Relaxed structures: MgGe2

In MgGe2, a fraction x of the Mg atoms was replaced by Cd. Every composition used one cell of 12 atoms with 4 of these sites, and the atoms and the lattice relaxed.

MgGe2 (R-3m), relaxed in r2SCAN (our DFT code):
{"group": "R-3m", "cell": {"a": 3.926, "c": 13.997}, "sites": [["Ge", "6c", 0, 0, 0.208], ["Mg", "3a", 0, 0, 0]]}

MgGe2 (R-3m), relaxed in PBEsol (our DFT code):
{"group": "R-3m", "cell": {"a": 3.918, "c": 14.029}, "sites": [["Ge", "6c", 0, 0, 0.2084], ["Mg", "3a", 0, 0, 0]]}

MgGe2 (R-3m), relaxed in r2SCAN+SOC (our DFT code):
{"group": "R-3m", "cell": {"a": 3.926, "c": 14.002}, "sites": [["Ge", "6c", 0, 0, 0.2079], ["Mg", "3a", 0, 0, 0]]}

MgGe2 (R-3m), relaxed in HSEsol+SOC (our DFT code):
{"group": "R-3m", "cell": {"a": 3.89, "c": 14.029}, "sites": [["Ge", "6c", 0, 0, 0.2075], ["Mg", "3a", 0, 0, 0]]}

MgGe2 (R-3m), relaxed in HSE06 (our DFT code):
{"group": "R-3m", "cell": {"a": 3.929, "c": 14.09}, "sites": [["Ge", "6c", 0, 0, 0.2076], ["Mg", "3a", 0, 0, 0]]}

MgGe2 (R-3m), relaxed in LDA (CP2K):
{"group": "R-3m", "cell": {"a": 3.866, "c": 14.214}, "sites": [["Ge", "6c", 0, 0, 0.2065], ["Mg", "3a", 0, 0, 0]]}

Mg3CdGe8 (R-3m), relaxed in PBEsol (our DFT code):
{"group": "R-3m", "cell": {"a": 7.836, "c": 14.262}, "sites": [["Cd", "3a", 0, 0, 0], ["Ge", "6c", 0, 0, 0.2132], ["Ge", "18h", 0.0035, 0.5018, 0.7944], ["Mg", "9e", 0, 0.5, 0]]}

Mg3CdGe8 (R-3m), relaxed in HSE06 (our DFT code):
{"group": "R-3m", "cell": {"a": 7.85, "c": 14.46}, "sites": [["Cd", "3a", 0, 0, 0], ["Ge", "6c", 0, 0, 0.2137], ["Ge", "18h", 0.0039, 0.502, 0.7964], ["Mg", "9e", 0, 0.5, 0]]}

Mg3CdGe8 (R-3m), relaxed in LDA (CP2K):
{"group": "R-3m", "cell": {"a": 7.742, "c": 14.379}, "sites": [["Cd", "3a", 0, 0, 0], ["Ge", "6c", 0, 0, 0.2113], ["Ge", "18h", 0.0036, 0.5018, 0.7958], ["Mg", "9e", 0, 0.5, 0]]}

MgCdGe4 (P2/m), relaxed in r2SCAN (our DFT code):
{"group": "P2/m", "cell": {"a": 5.39, "b": 3.943, "c": 6.614, "beta": 112.08}, "sites": [["Cd", "1a", 0, 0, 0], ["Ge", "2m", 0.429, 0, 0.7935], ["Ge", "2n", 0.1077, 0.5, 0.7049], ["Mg", "1h", 0.5, 0.5, 0.5]]}

MgCdGe4 (P2/m), relaxed in PBEsol (our DFT code):
{"group": "P2/m", "cell": {"a": 5.329, "b": 3.934, "c": 6.594, "beta": 111.73}, "sites": [["Cd", "1a", 0, 0, 0], ["Ge", "2m", 0.4275, 0, 0.7931], ["Ge", "2n", 0.1005, 0.5, 0.707], ["Mg", "1h", 0.5, 0.5, 0.5]]}

MgCdGe4 (P2/m), relaxed in r2SCAN+SOC (our DFT code):
{"group": "P2/m", "cell": {"a": 5.39, "b": 3.943, "c": 6.613, "beta": 112.1}, "sites": [["Cd", "1a", 0, 0, 0], ["Ge", "2m", 0.4289, 0, 0.7934], ["Ge", "2n", 0.1075, 0.5, 0.705], ["Mg", "1h", 0.5, 0.5, 0.5]]}

MgCdGe4 (P2/m), relaxed in HSEsol+SOC (our DFT code):
{"group": "P2/m", "cell": {"a": 5.352, "b": 3.906, "c": 6.589, "beta": 112.41}, "sites": [["Cd", "1a", 0, 0, 0], ["Ge", "2m", 0.4267, 0, 0.7943], ["Ge", "2n", 0.1053, 0.5, 0.7053], ["Mg", "1h", 0.5, 0.5, 0.5]]}

MgCdGe4 (P2/m), relaxed in HSE06 (our DFT code):
{"group": "P2/m", "cell": {"a": 5.419, "b": 3.944, "c": 6.648, "beta": 112.39}, "sites": [["Cd", "1a", 0, 0, 0], ["Ge", "2m", 0.4271, 0, 0.7941], ["Ge", "2n", 0.1074, 0.5, 0.7046], ["Mg", "1h", 0.5, 0.5, 0.5]]}

MgCdGe4 (P2/m), relaxed in LDA (CP2K):
{"group": "P2/m", "cell": {"a": 5.348, "b": 3.885, "c": 6.579, "beta": 112.8}, "sites": [["Cd", "1a", 0, 0, 0], ["Ge", "2m", 0.4244, 0, 0.7949], ["Ge", "2n", 0.1028, 0.5, 0.7061], ["Mg", "1h", 0.5, 0.5, 0.5]]}

MgCd3Ge8 (R-3m), relaxed in PBEsol (our DFT code):
{"group": "R-3m", "cell": {"a": 7.847, "c": 14.652}, "sites": [["Cd", "9d", 0, 0.5, 0.5], ["Ge", "6c", 0, 0, 0.2994], ["Ge", "18h", 0.0041, 0.502, 0.7081], ["Mg", "3b", 0, 0, 0.5]]}

MgCd3Ge8 (R-3m), relaxed in HSE06 (our DFT code):
{"group": "R-3m", "cell": {"a": 7.892, "c": 14.897}, "sites": [["Cd", "9d", 0, 0.5, 0.5], ["Ge", "6c", 0, 0, 0.3057], ["Ge", "18h", 0.006, 0.503, 0.7076], ["Mg", "3b", 0, 0, 0.5]]}

MgCd3Ge8 (R-3m), relaxed in LDA (CP2K):
{"group": "R-3m", "cell": {"a": 7.734, "c": 14.751}, "sites": [["Cd", "9d", 0, 0.5, 0.5], ["Ge", "6c", 0, 0, 0.2983], ["Ge", "18h", 0.0028, 0.5014, 0.7062], ["Mg", "3b", 0, 0, 0.5]]}

CdGe2 (R-3m), relaxed in r2SCAN (our DFT code):
{"group": "R-3m", "cell": {"a": 3.938, "c": 15.061}, "sites": [["Cd", "3a", 0, 0, 0], ["Ge", "6c", 0, 0, 0.2037]]}

CdGe2 (R-3m), relaxed in PBEsol (our DFT code):
{"group": "R-3m", "cell": {"a": 3.922, "c": 14.802}, "sites": [["Cd", "3a", 0, 0, 0], ["Ge", "6c", 0, 0, 0.206]]}

CdGe2 (R-3m), relaxed in r2SCAN+SOC (our DFT code):
{"group": "R-3m", "cell": {"a": 3.937, "c": 15.053}, "sites": [["Cd", "3a", 0, 0, 0], ["Ge", "6c", 0, 0, 0.2038]]}

CdGe2 (R-3m), relaxed in HSEsol+SOC (our DFT code):
{"group": "R-3m", "cell": {"a": 3.898, "c": 14.907}, "sites": [["Cd", "3a", 0, 0, 0], ["Ge", "6c", 0, 0, 0.2041]]}

CdGe2 (R-3m), relaxed in HSE06 (our DFT code):
{"group": "R-3m", "cell": {"a": 3.945, "c": 15.172}, "sites": [["Cd", "3a", 0, 0, 0], ["Ge", "6c", 0, 0, 0.2031]]}

CdGe2 (R-3m), relaxed in LDA (CP2K):
{"group": "R-3m", "cell": {"a": 3.875, "c": 14.805}, "sites": [["Cd", "3a", 0, 0, 0], ["Ge", "6c", 0, 0, 0.205]]}
